Relaxed point defects in Nb4C2Zn (P63/mmc)

Each is one defect in a periodic cell, named by the atoms that it adds and removes. Nearby atoms may have rearranged, and its site needn't be the most stable one. Unless it was free, the lattice is the bulk crystal's, which may come from another functional.

One C vacancy (C27Nb56Zn14), relaxed in r2SCAN:
97
Lattice="-7.8422 -2.7166 0 6.2738 -5.4332 0 0 0 23.6252" pbc="T T T"
Nb 0.049 -7.219 1.228
Nb 4.659 -4.498 1.228
Nb -0.003 -1.866 1.228
Nb -1.576 -4.562 1.282
Nb -4.731 -4.504 1.282
Nb 1.568 -4.528 1.281
Nb -3.103 -1.801 1.282
C -3.146 -5.432 2.503
C -0.001 -5.444 2.51
C 3.147 -5.429 2.51
C -4.7 -2.709 2.503
C -1.565 -2.725 2.503
C 1.56 -2.71 2.51
Nb -1.567 -6.414 3.705
Nb 1.573 -6.348 3.703
Nb -6.339 -3.586 3.705
Nb -3.137 -3.622 3.706
Nb -0.01 -3.621 3.703
Nb 3.142 -3.614 3.703
Nb -1.504 -0.867 3.705
Zn 0.03 -7.224 5.908
Zn -1.568 -4.588 5.886
Zn -4.758 -4.498 5.886
Zn 1.568 -4.528 5.901
Zn 4.673 -4.512 5.908
Zn -3.084 -1.78 5.886
Zn 0.003 -1.847 5.908
Nb -1.565 -6.346 8.104
Nb 1.573 -6.341 8.097
Nb -6.281 -3.622 8.104
Nb -3.137 -3.622 8.083
Nb -0.004 -3.625 8.097
Nb 3.136 -3.617 8.097
Nb -1.564 -0.899 8.104
C -3.136 -5.431 9.309
C 0.002 -5.436 9.313
C 3.138 -5.43 9.313
C -4.704 -2.719 9.309
C -1.571 -2.717 9.309
C 1.565 -2.717 9.313
C 0 0 9.324
Nb 0.002 -7.245 10.544
Nb -4.704 -4.527 10.541
Nb -1.569 -4.527 10.541
Nb 1.568 -4.528 10.544
Nb 4.705 -4.526 10.544
Nb -3.137 -1.812 10.541
Nb -0.002 -1.813 10.544
Nb -1.568 -6.339 13.082
Nb 1.569 -6.339 13.082
Nb -6.274 -3.622 13.082
Nb -3.137 -3.622 13.081
Nb 0 -3.623 13.082
Nb 3.136 -3.621 13.082
Nb -1.568 -0.905 13.082
C -3.136 -5.433 14.313
C 0 -5.433 14.312
C 3.137 -5.433 14.312
C -4.706 -2.717 14.313
C -1.569 -2.716 14.313
C 1.568 -2.717 14.312
C 0 0 14.315
Nb 0.001 -7.244 15.528
Nb -4.705 -4.529 15.527
Nb -1.568 -4.527 15.527
Nb 1.568 -4.528 15.526
Nb 4.705 -4.527 15.528
Nb -3.138 -1.811 15.527
Nb 0 -1.812 15.528
Zn -1.564 -6.331 17.723
Zn 1.57 -6.338 17.724
Zn -6.269 -3.63 17.723
Zn -3.137 -3.622 17.721
Zn 0 -3.624 17.724
Zn 3.135 -3.621 17.724
Zn -1.578 -0.905 17.723
Nb 0.003 -7.246 19.915
Nb -4.698 -4.531 19.918
Nb -1.569 -4.52 19.918
Nb 1.568 -4.528 19.922
Nb 4.706 -4.525 19.915
Nb -3.143 -1.816 19.918
Nb -0.003 -1.812 19.915
C -3.138 -5.434 21.138
C 0.002 -5.433 21.132
C 3.135 -5.432 21.132
C -4.706 -2.715 21.138
C -1.567 -2.717 21.138
C 1.568 -2.719 21.132
C 0 0 21.12
Nb -1.57 -6.345 22.355
Nb 1.566 -6.337 22.382
Nb -6.278 -3.618 22.355
Nb -3.137 -3.622 22.368
Nb 0.003 -3.621 22.382
Nb 3.137 -3.625 22.382
Nb -1.563 -0.904 22.355
